Relaxed surfaces of SnPb3Te4 (R-3m)

Miller indices refer to the conventional cell with roughly a = 4.5 Å, c = 44.0 Å. A slab's termination, or an adsorbate's site, needn't be the most stable one. Unless it was free, the lattice is the bulk crystal's, which may come from another functional.

A (01-18) slab (12 Pb, 4 Sn and 16 Te atoms), relaxed in r2SCAN+rVV10:
32
Lattice="4.4929 0 0 0 17.9755 0 0 0 24.0487" pbc="T T F"
Te 0 4.514 7.083
Te 0 13.408 7.145
Te 0 17.953 7.079
Te 0 9.046 7.219
Pb 2.246 2.252 7.348
Pb 2.246 6.775 7.389
Sn 2.246 11.239 7.428
Pb 2.246 15.694 7.387
Pb 0 0.006 10.182
Pb 0 4.541 10.183
Sn 0 8.983 10.206
Pb 0 13.452 10.237
Te 2.246 2.272 10.411
Te 2.246 6.808 10.445
Te 2.246 11.174 10.397
Te 2.246 15.718 10.448
Te 0 0.02 13.601
Te 0 8.93 13.603
Te 0 13.466 13.638
Te 0 4.564 13.652
Pb 2.246 2.285 13.812
Sn 2.246 6.754 13.842
Pb 2.246 11.196 13.865
Pb 2.246 15.732 13.866
Sn 0 4.498 16.621
Pb 0 0.044 16.662
Pb 0 8.963 16.66
Pb 0 13.486 16.7
Te 2.246 6.692 16.83
Te 2.246 2.33 16.904
Te 2.246 11.224 16.965
Te 2.246 15.76 16.97

A (0 1 -1 11) slab (24 Pb, 8 Sn and 32 Te atoms), relaxed in r2SCAN+rVV10:
64
Lattice="8.9857 0 0 2.2464 20.4695 0 0 0 25.5807" pbc="T T F"
Sn 0.007 0.019 7.509
Te 2.228 1.902 7.477
Te 6.751 1.893 7.472
Pb 8.977 4.073 7.963
Pb 4.511 4.325 8.046
Te 2.246 6.533 8.04
Te 6.739 6.544 8.068
Pb 4.482 8.744 8.623
Pb 9.003 8.806 8.636
Te 2.249 11.1 8.82
Te 6.737 11.111 8.759
Pb 9.027 13.242 9.399
Pb 4.453 13.266 9.402
Te 6.741 15.52 9.725
Te 2.243 15.554 9.687
Sn 4.552 17.6 10.107
Sn 8.925 17.615 10.11
Te 2.247 19.845 10.425
Te 6.734 19.805 10.372
Pb 6.687 1.55 10.525
Pb 2.294 1.562 10.533
Te 8.981 3.822 11.03
Te 4.495 3.858 11.045
Pb 2.209 6.062 11.094
Pb 6.773 6.08 11.143
Te 4.486 8.326 11.643
Te 8.991 8.35 11.642
Pb 6.718 10.537 11.814
Pb 2.264 10.555 12.041
Te 8.969 12.843 12.484
Te 4.509 12.859 12.485
Sn 2.235 15.044 12.75
Sn 6.751 15.048 12.831
Te 4.476 17.233 13.096
Te 9.003 17.248 13.097
Pb 6.722 19.537 13.54
Pb 2.267 19.555 13.767
Te 2.253 1.296 13.938
Te 6.734 1.272 13.938
Pb 8.952 3.542 14.438
Pb 4.53 3.56 14.487
Te 2.245 5.764 14.536
Te 6.744 5.8 14.551
Pb 4.445 8.06 15.048
Pb 9.038 8.072 15.056
Te 6.739 10.247 15.155
Te 2.251 10.287 15.208
Sn 4.434 12.491 15.474
Sn 9.046 12.476 15.471
Te 6.743 14.538 15.893
Te 2.245 14.572 15.856
Pb 4.532 16.826 16.178
Pb 8.945 16.849 16.182
Te 2.249 18.981 16.821
Te 6.737 18.991 16.76
Pb 6.722 0.816 16.945
Pb 2.257 0.878 16.957
Te 4.493 3.089 17.541
Te 8.986 3.078 17.513
Pb 2.228 5.297 17.535
Pb 6.748 5.549 17.617
Te 4.511 7.72 18.104
Te 8.974 7.729 18.109
Sn 6.732 9.603 18.072

A (01-15) slab (18 Pb, 6 Sn and 24 Te atoms), relaxed in r2SCAN+rVV10:
48
Lattice="8.9857 0 0 2.2464 16.0472 0 0 0 25.0972" pbc="T T F"
Sn 11.209 15.992 7.518
Te 8.989 14.123 7.622
Te 4.498 14.156 7.606
Pb 2.269 11.959 8.147
Pb 6.695 11.706 8.201
Te 8.989 9.514 8.33
Te 4.485 9.512 8.41
Pb 2.245 7.344 9.066
Pb 6.723 7.399 9.058
Te 4.495 5.081 9.365
Te 8.985 5.072 9.367
Pb 6.722 2.963 9.943
Pb 2.261 2.957 9.954
Te 4.499 0.661 10.321
Te 8.986 0.646 10.396
Sn 4.57 14.616 10.541
Sn 8.917 14.598 10.573
Te 6.74 12.407 11.143
Te 2.251 12.432 11.165
Pb 9.028 10.238 11.357
Pb 4.463 10.233 11.595
Te 2.238 7.926 12.097
Te 6.749 7.929 12.1
Pb 4.493 5.665 12.549
Pb 8.986 5.665 12.549
Te 2.237 3.401 12.997
Te 6.747 3.404 13
Pb 4.523 1.098 13.502
Pb 8.944 1.092 13.74
Te 8.981 14.945 13.933
Te 4.493 14.97 13.954
Sn 2.316 12.78 14.524
Sn 6.662 12.761 14.556
Te 8.985 10.685 14.702
Te 4.487 10.669 14.776
Pb 6.725 8.373 15.143
Pb 2.263 8.368 15.154
Te 4.491 6.249 15.733
Te 8.987 6.258 15.73
Pb 2.263 3.932 16.039
Pb 6.74 3.986 16.031
Te 4.501 1.818 16.687
Te 8.982 1.817 16.767
Pb 8.963 15.418 16.95
Pb 4.537 15.671 16.897
Te 6.734 13.221 17.491
Te 2.243 13.255 17.475
Sn 9.009 11.385 17.579

A (12-38) slab (24 Pb, 8 Sn and 32 Te atoms), relaxed in r2SCAN+rVV10:
64
Lattice="11.887 0 0 3.3963 15.1934 0 0 0 24.4089" pbc="T T F"
Te 3.474 4.629 7.092
Te 10.274 8.491 7.103
Te 8.549 0.765 7.172
Te 5.167 12.33 7.187
Pb 5.977 2.669 7.414
Pb 12.762 6.494 7.373
Pb 7.688 10.36 7.408
Sn 14.462 14.11 7.463
Te 11.073 4.213 8.421
Te 5.988 8.06 8.407
Te 4.308 0.384 8.49
Te 12.804 11.925 8.522
Pb 1.875 2.468 8.585
Pb 8.656 6.311 8.574
Pb 3.551 10.122 8.607
Sn 10.359 13.906 8.619
Pb 9.329 1.852 9.918
Pb 4.234 5.676 9.863
Pb 10.999 9.503 9.886
Sn 5.92 13.252 9.879
Te 6.838 3.839 10.084
Te 1.721 7.65 10.053
Te 8.494 11.48 10.115
Te 3.433 15.172 10.083
Pb 5.084 1.463 11.335
Pb 11.868 5.283 11.291
Pb 6.75 9.115 11.286
Sn 13.589 12.91 11.323
Te 2.558 3.415 11.413
Te 9.334 7.229 11.413
Te 4.237 11.08 11.421
Te 11.039 14.741 11.399
Te 10.194 3.029 12.996
Te 5.083 6.844 12.996
Te 11.886 10.711 13.01
Te 6.801 14.373 12.988
Pb 0.891 1.144 13.122
Pb 7.66 4.976 13.117
Pb 2.558 8.796 13.074
Sn 9.336 12.542 13.086
Te 12.691 6.42 14.325
Te 7.605 10.281 14.326
Te 14.431 13.972 14.294
Te 5.92 2.609 14.356
Pb 8.529 0.755 14.523
Pb 3.408 4.583 14.546
Pb 10.199 8.407 14.491
Sn 5.118 12.2 14.53
Pb 4.091 0.137 15.802
Pb 10.872 3.947 15.835
Pb 5.766 7.791 15.824
Sn 12.566 11.546 15.789
Te 3.333 9.875 15.919
Te 10.121 13.527 15.887
Te 1.653 2.199 16.002
Te 8.456 6.046 15.988
Sn 8.463 11.343 16.945
Pb 6.767 3.765 17.036
Pb 13.552 7.589 16.995
Pb 15.236 15.092 17.001
Te 10.98 9.494 17.237
Te 5.871 13.122 17.222
Te 9.255 1.768 17.306
Te 4.168 5.629 17.316

A (0 1 -1 11) slab (24 Pb, 8 Sn and 32 Te atoms), relaxed in r2SCAN+rVV10:
64
Lattice="8.9857 0 0 2.2464 20.4695 0 0 0 25.5807" pbc="T T F"
Pb 8.995 15.858 7.405
Te 2.264 17.812 7.432
Te 6.713 17.798 7.431
Pb 8.972 19.933 7.972
Pb 4.517 20.19 8.072
Te 4.498 1.93 8.206
Te 8.98 1.921 8.186
Sn 2.228 4.035 8.718
Sn 6.771 4.128 8.728
Te 4.491 6.324 8.806
Te 8.988 6.308 8.867
Pb 2.216 8.507 9.385
Pb 6.773 8.477 9.38
Te 4.495 10.764 9.615
Te 8.981 10.811 9.56
Pb 2.29 12.923 10.068
Pb 6.693 12.939 10.073
Te 4.487 15.22 10.327
Te 8.987 15.23 10.385
Pb 2.302 17.436 10.484
Pb 6.679 17.422 10.48
Te 8.982 19.687 11.037
Sn 4.533 1.384 11.15
Sn 8.943 1.363 11.114
Te 4.495 19.715 11.066
Te 2.241 3.556 11.635
Te 6.743 3.58 11.632
Pb 4.467 5.772 11.841
Pb 9.008 5.787 12.068
Te 2.257 8.102 12.441
Te 6.728 8.08 12.438
Pb 4.508 10.369 12.826
Pb 8.971 10.361 12.755
Te 2.236 12.628 13.14
Te 6.751 12.651 13.143
Pb 4.471 14.943 13.513
Pb 9.011 14.958 13.74
Te 2.252 17.175 13.945
Te 6.735 17.15 13.949
Sn 8.945 19.346 14.431
Te 4.497 1.043 14.544
Te 8.984 1.015 14.515
Sn 4.536 19.367 14.467
Pb 2.191 3.294 15.096
Pb 6.8 3.309 15.1
Te 4.492 5.5 15.196
Te 8.992 5.51 15.254
Pb 2.203 7.808 15.512
Pb 6.785 7.791 15.507
Te 4.497 9.919 16.021
Te 8.984 9.966 15.966
Pb 2.277 12.223 16.196
Pb 6.705 12.253 16.2
Te 4.491 14.422 16.714
Te 8.988 14.406 16.775
Sn 6.707 16.603 16.852
Sn 2.265 16.696 16.863
Te 4.499 18.81 17.395
Te 8.98 18.8 17.375
Pb 8.962 0.54 17.508
Pb 4.507 0.797 17.609
Te 2.229 2.918 18.149
Te 6.766 2.933 18.15
Pb 4.483 4.873 18.175

A (0001) slab (6 Pb, 2 Sn and 8 Te atoms), relaxed in r2SCAN+rVV10:
16
Lattice="4.4929 0 0 0 7.7818 0 0 0 29.0986" pbc="T T F"
Sn 0 7.644 7.367
Te 2.246 1.315 8.711
Te 0 5.142 8.783
Pb 2.246 6.422 10.554
Pb 0 2.545 10.877
Te 2.246 3.896 12.624
Te 0 7.765 12.648
Pb 2.246 1.297 14.549
Pb 0 5.188 14.549
Te 0 2.611 16.451
Te 2.246 6.48 16.475
Pb 0 0.049 18.222
Pb 2.246 3.954 18.545
Te 0 5.234 20.316
Te 2.246 1.279 20.387
Sn 0 2.732 21.732

A (01-18) slab (18 Pb, 6 Sn and 24 Te atoms), relaxed in r2SCAN+rVV10 with the first 16 atoms held:
48
Lattice="4.4929 0 0 0 17.9755 0 0 0 30.4033" pbc="T T F"
Te 0 0.025 13.627
Pb 2.246 2.293 13.642
Sn 2.246 6.746 13.613
Te 0 8.924 13.565
Pb 2.246 11.199 13.584
Te 0 13.466 13.599
Pb 2.246 15.734 13.613
Te 0 4.567 13.661
Te 2.246 6.678 16.742
Pb 0 0.047 16.819
Te 2.246 2.322 16.839
Sn 0 4.5 16.79
Pb 0 8.953 16.761
Te 2.246 11.22 16.776
Pb 0 13.488 16.79
Te 2.246 15.755 16.805
Te 0 4.516 7.111
Te 0 13.41 7.099
Te 0 17.958 7.086
Te 0 9.045 7.19
Pb 2.246 2.252 7.292
Pb 2.246 6.776 7.319
Sn 2.246 11.24 7.306
Pb 2.246 15.695 7.278
Pb 0 0.005 10.224
Pb 0 4.537 10.245
Sn 0 8.983 10.209
Pb 0 13.449 10.222
Te 2.246 11.172 10.281
Te 2.246 15.713 10.339
Te 2.246 2.268 10.357
Te 2.246 6.807 10.384
Te 0 4.439 20.019
Te 0 8.978 20.046
Te 0 0.074 20.122
Te 0 13.508 20.065
Sn 2.246 2.262 20.194
Pb 2.246 6.709 20.158
Pb 2.246 11.241 20.179
Pb 2.246 15.773 20.181
Sn 0 0.006 23.097
Pb 0 4.47 23.084
Pb 0 8.994 23.111
Pb 0 13.526 23.125
Te 2.246 2.201 23.214
Te 2.246 6.73 23.293
Te 2.246 11.263 23.317
Te 2.246 15.811 23.305
